Relaxed surfaces of Cs4CNCl3 (Aem2)

Miller indices refer to the conventional cell with roughly a = 11.9 Å, b = 11.7 Å, c = 8.4 Å. A slab's termination, or an adsorbate's site, needn't be the most stable one. Unless it was free, the lattice is the bulk crystal's, which may come from another functional.

A (011) slab (4 C, 12 Cl, 16 Cs and 4 N atoms), relaxed in r2SCAN with the first 13 atoms held:
36
Lattice="7.1756 0 0 0 11.8942 0 0 0 30.3029" pbc="T T F"
Cs 0.154 6.03 13.17
Cl 3.801 5.947 13.252
Cl 3.895 0 13.381
Cs 0.352 0.058 13.444
N 1.205 3.437 14.624
Cs 5.111 2.981 15.012
Cl 1.48 8.918 15.004
Cs 5.062 8.913 15.048
C 1.694 2.616 15.299
Cs 2.617 5.864 16.577
Cl 6.264 5.947 16.659
Cl 6.358 0 16.788
Cs 2.815 11.836 16.851
Cs 0.729 8.922 8.314
Cl 4.284 8.972 8.335
Cs 5.039 5.898 9.769
Cl 1.521 5.98 9.868
Cl 1.498 11.799 10.055
Cs 5.096 11.873 10.056
N 6.254 8.353 11.263
Cs 2.346 3.02 11.541
Cl 5.973 2.992 11.566
Cs 2.785 8.903 11.683
C 6.385 9.34 11.876
N 3.802 8.648 18.055
Cs 0.308 2.962 18.349
Cl 3.898 2.976 18.412
Cs 0.644 8.912 18.479
C 4.497 9.079 18.891
Cl 1.451 5.867 19.978
Cs 5.019 5.897 19.998
Cl 1.569 0.069 20.126
Cs 5.181 0.173 20.191
C 6.115 3.03 21.575
Cs 2.196 3.041 21.799
N 5.215 3.423 22.209

A (010) slab (4 C, 12 Cl, 16 Cs and 4 N atoms), relaxed in r2SCAN with the first 8 atoms held:
36
Lattice="8.4076 0 0 0 11.8942 0 0 0 28.0105" pbc="T T F"
Cl 2.082 0 14.005
Cl 6.285 0 14.005
Cs 4.116 2.981 13.975
Cs 8.32 2.981 14.035
Cl 1.922 5.947 14.005
Cl 6.125 5.947 14.005
Cs 4.116 8.913 14.035
Cs 8.32 8.913 13.975
Cs 3.223 3.022 8.123
Cl 1.827 5.984 8.26
Cs 0.414 8.939 8.311
Cl 1.992 11.849 8.35
N 5.638 3.452 10.256
Cl 6.348 8.974 10.91
Cs 3.941 6.153 11.024
C 6.226 2.859 11.077
Cs 8.215 5.721 11.063
Cs 4.203 11.864 11.056
Cs 0.042 0.169 11.163
N 1.577 8.355 11.218
Cl 2.022 3 11.263
C 2.219 9.329 11.298
Cl 6.226 3 16.747
C 6.423 9.329 16.713
Cs 4.246 0.169 16.848
N 5.781 8.355 16.793
C 2.022 2.859 16.933
Cs 4.011 5.721 16.948
Cs 8.145 6.153 16.986
Cs -0.001 11.864 16.954
Cl 2.144 8.974 17.1
N 1.434 3.452 17.754
Cs 4.618 8.939 19.699
Cl 6.196 11.849 19.661
Cl 6.031 5.984 19.75
Cs 7.426 3.022 19.887

A (011) slab (4 C, 12 Cl, 16 Cs and 4 N atoms), relaxed in r2SCAN with the first 15 atoms held:
36
Lattice="7.1756 0 0 0 11.8942 0 0 0 28.8271" pbc="T T F"
Cl 1.267 2.976 11.977
Cs 4.85 2.981 12.021
Cs 4.899 8.913 11.985
C 1.481 9.278 12.272
Cs 2.404 6.03 13.549
Cl 6.051 5.947 13.632
Cl 6.145 0 13.761
Cs 2.602 0.058 13.823
N 3.455 3.437 15.004
Cs 0.186 2.981 15.392
Cs 0.137 8.913 15.427
Cl 3.73 8.918 15.383
C 3.944 2.616 15.679
Cl 1.339 5.947 17.038
Cs 4.867 5.864 16.956
C 6.832 2.848 8.218
Cs 2.884 2.885 8.63
Cs 2.704 8.891 8.681
Cl 6.273 8.956 8.714
N 5.959 2.864 8.997
Cs 7.05 5.848 10.12
Cl 3.537 5.907 10.176
Cs 7.12 0.023 10.342
Cl 3.532 11.836 10.34
N 1.161 8.372 11.604
Cs 5.018 11.758 17.16
Cl 1.362 11.858 17.157
N 6.015 8.548 18.436
Cl 6.371 2.952 18.802
Cs 2.812 8.88 18.838
Cs 2.826 2.896 18.858
C 6.64 9.103 19.255
Cl 3.564 5.883 20.342
Cs 7.119 5.909 20.3
Cl 3.67 11.856 20.435
Cs 0.068 0.131 20.542

A (211) slab (6 C, 18 Cl, 24 Cs and 6 N atoms), relaxed in r2SCAN with the first 20 atoms held:
54
Lattice="7.1756 0 0 -2.6755 18.088 0 0 0 29.3129" pbc="T T F"
C 1.481 0.819 12.162
Cs 2.191 13.133 12.67
Cl -1.337 13.125 12.787
Cs 0.139 3.899 12.869
Cl 3.682 3.984 12.872
C -0.982 6.826 13.864
Cl 1.054 16.326 13.937
Cs 2.436 7.282 13.95
N 5.705 7.874 14.038
Cs 4.637 16.289 13.962
Cl 1.126 10.559 15.027
Cs 4.654 10.675 15.035
Cl 6.145 1.417 15.112
Cs 2.602 1.408 15.197
N 3.243 13.742 15.58
Cl 1.267 4.718 16.181
Cs 4.85 4.689 16.214
Cs -0.027 13.749 16.179
C 3.731 13.773 16.642
Cs -0.059 7.999 17.151
Cs 6.722 0.186 8.329
Cl 3.231 0.225 8.429
Cs 2.114 8.992 8.446
Cl 5.708 9.16 8.552
C 1.385 12.07 9.142
Cl 5.954 3.335 9.545
Cs 4.685 12.363 9.503
Cs 2.369 3.295 9.569
N 0.638 12.799 9.669
Cs 5.046 6.506 10.614
Cl 3.527 15.672 10.553
Cs -0.079 15.752 10.57
Cl 1.402 6.527 10.667
N 0.83 0.761 11.192
Cl 3.417 9.899 11.704
Cs 4.841 0.815 11.791
Cs -0.142 9.915 11.76
Cl 3.59 7.961 17.255
Cl -1.181 16.927 17.329
Cs 2.426 16.906 17.284
C 3.735 2.065 18.366
Cs 2.183 11.147 18.443
Cl -1.38 11.168 18.425
Cs -0.094 2.166 18.506
N 2.981 2.353 19.213
Cl 6.007 5.439 19.406
Cs 2.386 5.519 19.459
Cl 1.212 14.404 19.455
Cs 4.833 14.397 19.652
N 1.184 8.584 20.173
Cl 3.784 17.568 20.544
Cs 5.294 8.565 20.606
Cs 0.245 17.552 20.61
C 2.038 8.634 20.972

A (131) slab (8 C, 24 Cl, 32 Cs and 8 N atoms), relaxed in r2SCAN with the first 26 atoms held:
72
Lattice="13.8875 0 0 6.2526 12.4043 0 0 0 30.155" pbc="T T F"
Cs 3.727 2.409 13.19
Cl 10.762 2.477 13.254
Cs 8.95 5.567 13.262
Cl 15.852 5.568 13.277
Cl 7.09 8.66 13.318
Cl 12.034 11.775 13.278
Cs 19.02 11.784 13.267
Cs 14.104 8.706 13.365
N 5.356 4.682 14.646
Cl 14.58 1.977 14.942
Cs 7.544 2.068 14.924
N 15.426 11.773 14.909
Cs 12.742 5.052 15.003
Cs 17.921 8.096 15.02
Cl 10.908 8.16 15.006
C 16.183 10.887 15.011
Cs 8.925 11.269 15.007
C 6.113 5.37 15.213
Cs 11.362 1.41 16.565
Cl 4.51 1.477 16.63
Cs 2.698 4.568 16.638
Cs 12.768 10.785 16.642
Cl 9.599 4.569 16.653
Cs 7.851 7.707 16.741
Cl 14.725 7.66 16.694
Cl 5.782 10.776 16.654
Cs 0.968 1.475 8.234
Cl 13.019 4.54 8.323
Cs 11.094 7.596 8.287
Cl 9.247 10.646 8.332
Cs 10.061 3.525 9.834
Cs 5.026 0.401 9.948
Cl 12.026 0.503 9.929
Cl 3.111 3.568 9.898
Cl 8.235 6.721 9.942
Cs 15.191 6.7 9.955
Cl 13.218 9.725 9.966
Cs 6.411 9.786 9.979
N 1.56 0.472 11.218
N 11.481 5.787 11.446
Cl 7.076 2.805 11.52
Cs 5.229 5.83 11.523
Cs 13.792 3.173 11.608
Cl 17.262 9.038 11.619
Cs 15.283 12.113 11.561
Cs 10.191 9.202 11.741
C 12.388 6.45 11.769
C 8.372 12.035 11.807
N 13.235 3.836 17.981
Cl 8.339 0.922 18.302
Cs 6.499 4.041 18.28
Cs 16.572 10.211 18.277
C 9.643 10.328 18.278
Cs 1.189 1.239 18.401
Cl 4.637 7.096 18.369
Cs 11.406 7.416 18.473
C 13.177 4.623 18.846
N 9.118 10.997 19.081
Cl 12.066 0.376 19.948
Cs 5.295 0.512 20.016
Cs 10.198 3.413 19.987
Cl 3.369 3.593 19.956
Cl 8.351 6.576 20.012
Cs 6.35 9.712 20.031
Cl 13.457 9.777 19.97
Cs 15.449 6.729 20.055
N 17.233 9.175 21.339
C 7.189 2.877 21.502
Cs 5.507 5.667 21.711
Cs 15.578 11.791 21.768
N 7.834 2.073 22.054
C 17.714 8.453 22.125

A (111) slab (4 C, 12 Cl, 16 Cs and 4 N atoms), relaxed in r2SCAN with the first 18 atoms held:
36
Lattice="7.1756 0 0 2.25 13.7076 0 0 0 25.8367" pbc="T T F"
N 0.993 4.189 10.741
Cs 2.404 1.112 11.228
N 5.705 11.847 11.201
Cl 6.051 0.999 11.258
Cs 4.899 4.391 11.304
Cs 2.436 11.258 11.312
Cs 7.315 7.708 11.396
Cl 3.682 7.789 11.371
C 6.194 10.799 11.379
C 1.481 4.565 11.734
Cs 7.117 12.983 14.102
Cl 3.589 13.013 14.215
Cl 3.73 2.707 14.255
Cs 7.312 2.68 14.291
Cl 6.145 6.095 14.327
Cs 4.85 9.547 14.299
Cl 8.443 9.564 14.258
Cs 2.602 6.114 14.41
Cs 7.163 2.64 8.226
Cl 3.624 2.719 8.387
Cs 2.404 6.09 8.441
Cl 5.989 6.123 8.422
Cl 3.509 12.956 8.402
Cs 4.835 9.46 8.499
Cl 8.392 9.517 8.522
Cs 7.082 12.977 8.464
N 5.784 1.244 16.898
Cl 6.071 11.271 17.042
Cs 2.674 0.937 17.118
N 3.331 8.211 17.067
Cs 2.466 11.25 17.097
Cs 5.023 4.298 17.206
Cl 1.393 4.356 17.164
Cs 7.382 7.817 17.158
C 6.619 0.675 17.488
C 4.147 7.472 17.464

A (101) slab (8 C, 24 Cl, 32 Cs and 8 N atoms), relaxed in r2SCAN with the first 27 atoms held:
72
Lattice="11.6305 0 0 0 14.5657 0 0 0 30.939" pbc="T T F"
C 8.723 3.796 12.777
Cl 0 13.46 13.94
Cl 5.815 13.46 13.94
Cs 0.03 2.476 14.011
Cs 5.785 2.476 14.011
Cs 0.03 9.771 14.02
Cs 5.785 9.771 14.02
Cl 0 6.085 14.071
Cl 5.815 6.085 14.071
N 2.908 1.18 15.056
Cs 8.723 12.238 15.526
N 2.908 9.219 15.59
Cs 2.908 12.372 15.622
Cl 8.723 1.286 15.704
Cl 8.723 8.572 15.707
Cs 2.908 4.78 15.817
C 2.908 8.068 15.797
Cs 8.723 4.874 15.883
C 2.908 1.369 16.21
Cs 5.845 0.05 17.444
Cs 11.6 0.05 17.444
Cl 0 11.033 17.373
Cl 5.815 11.033 17.373
Cl 0 3.658 17.504
Cl 5.815 3.658 17.504
Cs 5.845 7.345 17.453
Cs 11.6 7.345 17.453
N 2.908 4.941 8.516
C 2.908 12.397 8.461
Cs 2.908 1.873 8.767
Cs 2.908 9.163 8.968
C 2.908 5.916 9.16
N 2.908 13.34 9.154
Cl 0.037 1.295 10.608
Cl 5.778 1.295 10.608
Cs 0.077 4.87 10.63
Cs 5.738 4.87 10.63
Cs 0.094 12.181 10.564
Cs 5.721 12.181 10.564
Cl 0.049 8.508 10.729
Cl 5.767 8.508 10.729
N 8.723 11.847 11.588
N 8.723 4.38 11.763
Cs 2.908 0.022 12.192
Cs 8.723 0.409 12.196
Cl 2.908 3.685 12.321
Cs 8.723 7.546 12.331
Cl 2.908 10.942 12.259
Cs 2.908 7.247 12.448
C 8.723 10.974 12.367
N 8.723 13.283 18.569
Cs 8.723 10.047 18.988
Cs 8.723 2.508 19.116
C 8.723 5.811 19.055
Cs 2.908 9.626 19.072
Cl 2.908 13.237 19.144
Cl 2.908 5.965 19.175
Cs 2.908 2.261 19.39
N 8.723 6.938 19.364
C 8.723 13.801 19.62
Cl 5.83 8.72 20.744
Cl 11.616 8.72 20.744
Cs 5.863 5.025 20.806
Cs 11.583 5.025 20.806
Cs 5.853 12.309 20.824
Cs 11.593 12.309 20.824
Cl 5.876 1.352 20.866
Cl 11.57 1.352 20.866
Cs 8.723 8.054 22.438
Cl 8.723 4.314 22.478
Cl 8.723 11.553 22.489
Cs 8.723 0.724 22.651
